Relaxed crystal structures

MoBr3 (P63/mcm), relaxed in r2SCAN+U+rVV10:
{"group": "P6_3/mcm", "cell": {"a": 6.557, "c": 6.422}, "sites": [["Mo", "2b", 0, 0, 0], ["Br", "6g", 0.3158, 0, 0.25]]}

CrBr3 (P63/mcm), relaxed in r2SCAN+U+rVV10:
{"group": "P6_3/mcm", "cell": {"a": 6.469, "c": 6.143}, "sites": [["Cr", "2b", 0, 0, 0], ["Br", "6g", 0.3063, 0, 0.25]]}

CrI3 (P63/mcm), relaxed in r2SCAN+U+rVV10:
{"group": "P6_3/mcm", "cell": {"a": 7.042, "c": 6.621}, "sites": [["Cr", "2b", 0, 0, 0], ["I", "6g", 0.3095, 0, 0.25]]}

RhBr3 (P63/mcm), relaxed in r2SCAN+U+rVV10:
{"group": "P6_3/mcm", "cell": {"a": 6.366, "c": 6.235}, "sites": [["Rh", "2b", 0, 0, 0], ["Br", "6g", 0.305, 0, 0.25]]}

RhBr3 (Pnma), relaxed in r2SCAN+U+rVV10:
{"group": "Pnma", "cell": {"a": 6.246, "b": 11.005, "c": 6.365}, "sites": [["Rh", "4c", 0.0319, 0.25, 0.2504], ["Br", "4c", 0.2826, 0.25, 0.5549], ["Br", "8d", 0.2817, 0.4027, 0.0981]]}
